Relaxed surfaces of Mg2SiO4 (Imma)

Miller indices refer to the conventional cell with roughly a = 5.7 Å, b = 11.4 Å, c = 8.2 Å. A slab's termination, or an adsorbate's site, needn't be the most stable one. Unless it was free, the lattice is the bulk crystal's, which may come from another functional.

A (001) slab (24 Mg, 48 O and 12 Si atoms), relaxed in r2SCAN:
84
Lattice="5.7004 0 0 0 11.4393 0 0 0 26.692" pbc="T T F"
O 1.97 2.86 7.106
O 0.08 5.986 7.087
O 0.08 11.173 7.087
Mg 0.862 1.371 7.347
Mg 0.862 4.349 7.347
O 0.061 8.579 7.473
Si 0.069 7.121 8.19
Si 0.069 10.038 8.19
Mg 2.87 2.86 9.009
O 1.485 7.085 9.103
O 4.37 7.091 9.117
Mg 2.921 8.579 9.05
O 1.485 10.074 9.103
O 4.37 10.068 9.117
O 4.391 1.467 9.244
O 4.391 4.253 9.244
Mg 2.961 0.071 9.337
O 1.381 1.387 9.296
O 1.381 4.332 9.296
Mg 2.961 5.648 9.337
Si 0.007 1.384 10.206
Si 0.007 4.335 10.206
O 0.047 2.86 11.041
O 2.901 8.579 11.035
O 0.024 0.109 11.235
O 0.024 5.611 11.235
Mg 1.47 7.169 11.266
Mg 4.326 7.181 11.29
Mg 1.47 9.99 11.266
Mg 4.326 9.978 11.29
O 2.898 0.117 11.351
O 2.898 5.603 11.351
O 0.053 8.579 11.518
O 2.888 2.86 11.567
Si 2.893 1.395 12.39
Si 2.893 4.325 12.39
Mg 0.053 2.86 13.125
Mg 0.042 0 13.346
O 1.529 1.401 13.299
O 4.261 1.408 13.295
O 1.529 4.319 13.299
O 4.261 4.312 13.295
Mg 0.042 5.72 13.346
O 1.529 7.12 13.392
O 4.261 7.128 13.397
O 1.529 10.038 13.392
O 4.261 10.031 13.397
Mg 0.053 8.579 13.567
Si 2.893 7.114 14.302
Si 2.893 10.045 14.302
O 2.888 8.579 15.125
O 0.053 2.86 15.174
O 2.898 5.836 15.341
O 2.898 11.323 15.341
Mg 1.47 1.449 15.426
Mg 4.326 1.461 15.402
Mg 1.47 4.27 15.426
Mg 4.326 4.259 15.402
O 0.024 5.828 15.457
O 0.024 11.331 15.457
O 2.901 2.86 15.657
O 0.047 8.579 15.651
Si 0.007 7.104 16.486
Si 0.007 10.055 16.486
Mg 2.961 5.791 17.355
O 1.381 7.107 17.396
O 4.391 7.187 17.448
O 4.391 9.972 17.448
O 1.381 10.052 17.396
Mg 2.961 11.368 17.355
O 1.485 1.366 17.589
O 4.37 1.371 17.575
Mg 2.921 2.86 17.642
O 4.37 4.349 17.575
O 1.485 4.354 17.589
Mg 2.87 8.579 17.683
Si 0.069 1.402 18.502
Si 0.069 4.318 18.502
O 0.061 2.86 19.219
Mg 0.862 7.09 19.345
Mg 0.862 10.069 19.345
O 0.08 0.266 19.605
O 0.08 5.454 19.605
O 1.97 8.579 19.586

A (001) slab (24 Mg, 48 O and 12 Si atoms), relaxed in r2SCAN with the first 38 atoms held:
84
Lattice="5.7004 0 0 0 11.4393 0 0 0 26.9168" pbc="T T F"
O 0 0.112 11.196
O 0 5.608 11.196
Mg 1.425 7.179 11.24
Mg 4.275 7.179 11.24
Mg 1.425 9.98 11.24
Mg 4.275 9.98 11.24
O 2.85 0.112 11.284
O 2.85 5.608 11.284
O 2.85 2.86 11.511
O 0 8.579 11.509
Si 2.85 1.37 12.338
Si 2.85 4.349 12.338
Mg 0 2.86 13.064
O 1.488 1.404 13.242
O 4.212 1.404 13.242
O 1.488 4.316 13.242
O 4.212 4.316 13.242
Mg 0 0 13.302
Mg 0 5.72 13.302
O 1.488 7.123 13.363
O 4.212 7.123 13.363
O 1.488 10.036 13.363
O 4.212 10.036 13.363
Mg 0 8.579 13.541
Si 2.85 7.09 14.266
Si 2.85 10.069 14.266
O 0 2.86 15.096
O 2.85 8.579 15.093
O 2.85 5.832 15.32
O 2.85 11.327 15.32
Mg 1.425 1.459 15.364
Mg 4.275 1.459 15.364
Mg 1.425 4.261 15.364
Mg 4.275 4.261 15.364
O 0 5.832 15.408
O 0 11.327 15.408
O 2.85 2.86 15.633
O 0 8.579 15.635
O 0 5.894 7.204
O 0 11.265 7.204
O 0 8.579 7.463
Si 0 7.126 8.217
Si 0 10.033 8.217
Mg 2.85 8.579 9.039
Mg 2.85 0.107 9.15
Mg 2.85 5.613 9.15
O 1.414 7.118 9.119
O 4.286 7.118 9.119
O 1.414 10.041 9.119
O 4.286 10.041 9.119
O 1.405 1.447 9.317
O 4.296 1.447 9.317
O 1.405 4.273 9.317
O 4.296 4.273 9.317
Mg 2.85 2.86 9.438
Si 0 1.396 10.113
Si 0 4.324 10.113
O 0 2.86 11.026
O 2.85 8.579 11.072
Si 0 7.093 16.435
Si 0 10.066 16.435
Mg 2.85 8.579 17.155
Mg 2.85 5.757 17.301
Mg 2.85 11.402 17.301
O 1.357 7.149 17.376
O 4.343 7.149 17.376
O 1.357 10.01 17.376
O 4.343 10.01 17.376
O 1.402 1.375 17.603
O 4.298 1.375 17.603
Mg 2.85 2.86 17.611
O 1.402 4.345 17.603
O 4.298 4.345 17.603
Si 0 1.384 18.499
Si 0 4.336 18.499
O 0 2.86 19.256
O 2.85 8.579 19.364
O 0 0.076 19.481
O 0 5.644 19.481
Mg 1.325 7.195 19.451
Mg 4.376 7.195 19.451
Mg 1.325 9.964 19.451
Mg 4.376 9.964 19.451
O 0 8.579 19.856

A (120) slab (48 Mg, 96 O and 24 Si atoms), relaxed in r2SCAN:
168
Lattice="8.248 0 0 0 16.1504 0 0 0 28.3997" pbc="T T F"
O 8.107 4.457 7.392
O 0.141 12.532 7.392
O 2.489 5.559 7.546
O 5.759 13.634 7.546
Mg 7.063 3.067 8.094
Si 1.1 5.132 8.147
Mg 1.185 11.142 8.094
Si 7.148 13.207 8.147
Mg 3.78 4.71 8.867
Mg 4.468 12.785 8.867
O 5.681 3.963 9.003
O 2.567 12.038 9.003
O 0.052 1.969 9.138
Mg 6.463 5.785 9.105
O 0.262 6.31 9.072
O 8.196 10.044 9.138
Mg 1.785 13.861 9.105
O 7.986 14.386 9.072
O 5.658 0.186 9.168
O 1.797 3.946 9.228
O 4.623 6.496 9.203
O 2.589 8.262 9.168
O 6.451 12.021 9.228
O 3.625 14.572 9.203
Mg 7.505 0.186 9.362
Mg 0.743 8.261 9.362
Si 3.512 7.313 10.032
Si 4.736 15.388 10.032
Si 0.966 2.884 10.162
Si 7.282 10.959 10.162
O 2.024 1.957 11.005
O 2.559 6.163 11.002
O 6.224 10.033 11.005
O 5.689 14.238 11.002
O 0.032 3.889 11.076
Mg 6.166 3.948 11.077
O 6.587 5.99 11.125
Mg 2.082 12.024 11.077
O 8.216 11.964 11.076
O 1.661 14.066 11.125
O 3.961 0.113 11.171
O 8.1 0.059 11.243
Mg 4.175 2.08 11.169
O 4.103 4.082 11.156
Mg 0.368 6.041 11.156
O 0.148 8.135 11.243
O 4.287 8.188 11.171
Mg 4.073 10.155 11.169
O 4.145 12.157 11.156
Mg 7.88 14.116 11.156
Mg 6.317 7.976 11.318
Mg 1.931 16.051 11.318
O 6.184 1.925 11.397
O 2.064 10 11.397
Si 3.228 5.055 12.126
Si 5.02 13.13 12.126
Si 7.236 1.052 12.228
Si 1.012 9.127 12.228
O 2.124 4.169 12.981
O 6.124 12.244 12.981
O 4.109 5.993 13.146
O 4.139 14.068 13.146
Mg 4.307 0.003 13.183
Mg 2.084 1.991 13.184
O 8.222 1.97 13.156
O 4.148 2.112 13.222
Mg 0.005 4.009 13.162
O 0.092 6.046 13.243
Mg 6.226 6.008 13.19
O 5.989 8.015 13.248
Mg 3.941 8.078 13.183
O 0.026 10.046 13.156
Mg 6.164 10.066 13.184
O 4.1 10.187 13.222
Mg 8.243 12.084 13.162
Mg 2.022 14.083 13.19
O 8.156 14.121 13.243
O 2.259 16.091 13.248
O 6.156 3.964 13.256
O 1.819 8.041 13.253
O 2.092 12.039 13.256
O 6.429 16.117 13.253
Si 5.093 3.082 14.137
Si 3.155 11.158 14.137
Si 0.969 6.978 14.263
Si 7.279 15.053 14.263
O 5.943 2.019 15.147
O 2.032 6.096 15.143
O 2.305 10.094 15.147
O 6.216 14.171 15.143
O 4.15 0.014 15.244
O 1.865 2.045 15.152
Mg 8.065 1.982 15.216
O 4.216 4.014 15.157
Mg 2.102 4.052 15.21
Mg 4.129 6.051 15.238
O 0.024 7.948 15.178
O 4.098 8.09 15.244
Mg 6.208 8.069 15.216
Mg 0.183 10.057 15.216
O 6.383 10.12 15.152
O 4.032 12.09 15.157
Mg 6.146 12.127 15.21
Mg 4.119 14.126 15.238
O 8.224 16.023 15.178
Mg 2.04 16.144 15.216
O 8.233 4.068 15.254
O 0.015 12.143 15.254
O 6.248 5.891 15.419
O 2 13.966 15.419
Si 5.136 0.933 16.172
Si 3.112 9.008 16.172
Si 7.352 5.005 16.274
Si 0.896 13.081 16.274
O 6.188 0.06 17.003
O 2.06 8.135 17.003
Mg 2.193 2.084 17.082
Mg 6.055 10.16 17.082
O 0.163 1.872 17.228
O 4.272 1.925 17.157
Mg 4.492 4.019 17.244
O 8.227 5.978 17.244
Mg 0.051 7.98 17.23
O 8.085 9.947 17.228
O 3.976 10.001 17.157
Mg 3.756 12.094 17.244
O 0.021 14.053 17.244
Mg 8.197 16.055 17.23
O 2.463 4.07 17.275
Mg 2.042 6.112 17.322
O 4.156 6.171 17.324
O 5.785 12.145 17.275
O 4.092 14.246 17.324
Mg 6.206 14.187 17.322
O 2.1 0.027 17.395
O 6.683 3.897 17.398
O 6.148 8.103 17.395
O 1.565 11.972 17.398
Si 5.09 7.176 18.238
Si 3.158 15.251 18.238
Si 7.636 2.747 18.368
Si 0.612 10.823 18.368
Mg 4.867 1.799 19.038
Mg 3.381 9.874 19.038
O 6.713 1.798 19.232
O 0.499 3.564 19.197
O 5.921 6.115 19.172
O 1.535 9.874 19.232
O 7.749 11.639 19.197
O 2.327 14.19 19.172
O 4.072 0.016 19.261
O 4.386 3.75 19.327
Mg 2.339 4.275 19.294
O 4.176 8.091 19.261
O 3.862 11.825 19.327
Mg 5.909 12.35 19.294
O 1.557 6.097 19.397
O 6.691 14.172 19.397
Mg 7.904 5.35 19.533
Mg 0.344 13.425 19.533
Si 5.224 4.928 20.253
Mg 2.939 6.993 20.306
Si 3.024 13.003 20.253
Mg 5.309 15.068 20.306
O 6.613 4.501 20.854
O 1.635 12.576 20.854
O 3.983 5.603 21.008
O 4.265 13.678 21.008

A (121) slab (24 Mg, 48 O and 12 Si atoms), relaxed in r2SCAN:
84
Lattice="7.6056 0 0 -2.3361 9.7502 0 0 0 25.4089" pbc="T T F"
O 0.35 3.611 6.78
O 0.172 6.453 7.259
Mg 6.668 2.363 7.441
Si 0.287 4.875 7.757
O 7.177 0.511 7.894
Mg 1.555 0.979 8.142
O 3.062 2.145 8.196
O 2.305 7.46 8.17
Si 0.686 7.581 8.348
Mg 3.904 8.58 8.263
O 6.369 4.677 8.401
O 0.333 9.146 8.384
O 1.483 4.855 8.912
Mg 4.255 1.052 9.139
Mg 3.282 5.98 9.06
O 4.915 7.185 9.107
O 5.812 2.346 9.225
Si 5.776 3.919 9.699
Mg 2.494 3.178 9.765
O -0.122 7.039 9.812
O 4.238 4.418 9.936
Mg 6.972 0.837 10.008
O 3.018 9.284 10.04
O 1.092 1.735 10.109
Si -1.703 7.384 10.371
Mg 0.886 5.548 10.79
O -1.721 8.965 10.841
O -0.739 4.151 10.896
O 2.647 6.702 10.868
O 3.803 1.668 11.01
Mg 2.247 0.407 11.106
Si 2.667 8.268 11.293
O 5.457 6.412 11.633
O 1.921 4.083 11.667
Mg 0.491 2.707 11.819
Mg 3.659 5.094 11.8
O 6.352 1.469 11.9
O 1.1 8.608 11.858
Si 4.83 1.996 12.226
O 3.66 8.533 12.564
Mg 0 0 12.704
O 4.821 3.564 12.674
Mg -1.168 4.875 12.704
O 0.448 6.186 12.735
O 1.61 1.217 12.845
Si 0.44 7.754 13.183
O -1.082 8.282 13.509
O 4.17 1.142 13.551
Mg 1.611 4.657 13.609
Mg 4.779 7.043 13.59
O 3.348 5.667 13.741
O -0.187 3.338 13.776
Si 2.603 1.482 14.116
Mg 3.023 9.344 14.303
O 1.467 8.082 14.399
O 2.622 3.048 14.541
O 6.008 5.599 14.512
O 6.99 0.785 14.568
Mg 4.384 4.203 14.619
Si 6.972 2.366 15.038
O 4.177 8.015 15.3
O 2.252 0.466 15.369
Mg -1.703 8.914 15.401
O 1.032 5.332 15.473
O 5.391 2.711 15.597
Mg 2.775 6.572 15.644
Si -0.507 5.831 15.71
O -0.542 7.405 16.184
O 0.355 2.565 16.302
Mg 1.987 3.77 16.349
Mg 1.015 8.698 16.27
O 3.786 4.896 16.497
O 4.936 0.605 17.025
O -1.1 5.073 17.008
Mg 1.366 1.17 17.146
Si 4.583 2.17 17.061
O 2.964 2.291 17.239
O 2.208 7.606 17.213
Mg 3.714 8.771 17.267
O -1.908 9.239 17.515
Si 4.983 4.875 17.652
Mg -1.399 7.387 17.968
O 5.098 3.298 18.15
O 4.919 6.139 18.629

A (013) slab (32 Mg, 64 O and 16 Si atoms), relaxed in r2SCAN with the first 46 atoms held:
112
Lattice="5.7004 0 0 2.8502 17.6476 0 0 0 24.7494" pbc="T T F"
O 5.7 17.067 10.433
O 2.85 17.046 10.518
Si 2.85 12.68 10.552
Mg 5.7 8.286 10.733
Mg 1.425 0.937 10.842
Mg 4.275 0.937 10.842
O 5.7 2.362 10.909
O 4.212 9.744 10.901
O 7.188 9.744 10.901
Si 2.85 6.668 11.091
Mg 5.7 11.123 11.17
Si 2.85 15.577 11.249
O 2.85 2.236 11.431
O 4.212 12.501 11.439
O 7.188 12.501 11.439
Mg 1.425 3.661 11.497
Mg 4.275 3.661 11.497
Mg 5.7 13.959 11.606
O 2.85 5.199 11.822
Si 2.85 9.565 11.787
O 5.7 5.178 11.907
O 4.212 15.333 12.119
O 7.188 15.333 12.119
O 2.85 7.923 12.243
Mg 5.7 16.684 12.506
O 5.7 7.797 12.77
O 1.362 0.387 12.893
O 4.338 0.387 12.893
O 2.85 10.542 13.106
Si 5.7 6.155 13.226
O 5.7 10.521 13.191
Mg 2.85 1.761 13.407
Mg 4.275 12.059 13.516
Mg 7.126 12.059 13.516
O 1.362 3.219 13.574
O 4.338 3.219 13.574
O 5.7 13.484 13.582
Si 5.7 0.143 13.764
Mg 2.85 4.598 13.843
Si 5.7 9.052 13.922
O 1.362 5.976 14.112
O 4.338 5.976 14.112
O 2.85 13.359 14.104
Mg 4.275 14.783 14.17
Mg 7.126 14.783 14.17
Mg 2.85 7.434 14.279
O 2.85 3.308 7.387
Mg 2.85 12.156 7.382
O 4.313 13.367 7.467
O 7.088 13.367 7.467
O 2.85 6.023 7.865
O 5.7 6.225 7.863
Si 2.85 1.821 7.979
O 2.85 9.137 7.966
Mg 1.434 7.404 8.117
Mg 4.266 7.404 8.117
Mg 2.85 14.796 8.102
O 4.311 16.199 8.235
O 7.09 16.199 8.235
Si 5.7 13.173 8.317
Si 2.85 4.579 8.529
Mg 2.85 17.511 8.527
O 1.425 1.377 8.606
O 4.276 1.377 8.606
O 5.7 8.865 8.689
Mg 4.25 10.097 8.947
Mg 7.151 10.097 8.947
Mg 5.7 2.936 8.999
O 5.7 11.662 8.986
Si 5.7 16.069 9.083
O 2.85 11.675 9.253
O 1.5 4.202 9.41
O 4.201 4.202 9.41
O 5.7 14.389 9.504
Mg 5.7 5.644 9.726
O 2.85 14.307 10.085
O 1.508 6.978 10.216
O 4.192 6.978 10.216
O 2.85 16.276 14.442
Si 5.7 3.04 14.465
O 5.7 16.238 14.628
O 4.334 8.803 14.743
O 7.067 8.803 14.743
O 5.7 1.383 14.883
Mg 2.85 10.048 15.342
O 2.85 1.297 15.388
O 4.357 11.542 15.604
O 7.044 11.542 15.604
O 5.7 4.051 15.688
O 2.85 4.052 15.888
Si 5.7 17.362 15.95
Mg 2.85 12.807 16.034
Mg 1.365 5.435 16.192
Mg 4.335 5.435 16.192
O 2.85 6.808 16.311
O 4.278 14.326 16.393
O 7.122 14.326 16.393
Si 5.7 11.099 16.494
Mg 2.85 16.028 16.478
Si 2.85 2.572 16.653
Si 5.7 13.765 16.804
O 4.323 17.178 16.779
O 7.078 17.178 16.779
O 5.7 6.736 16.885
Mg 1.396 8.169 16.888
Mg 4.304 8.169 16.888
Mg 5.7 1.253 17.036
O 2.85 9.402 17.143
O 5.7 9.669 17.128
O 1.507 2.351 17.456
O 4.194 2.351 17.456
O 5.7 12.408 17.622
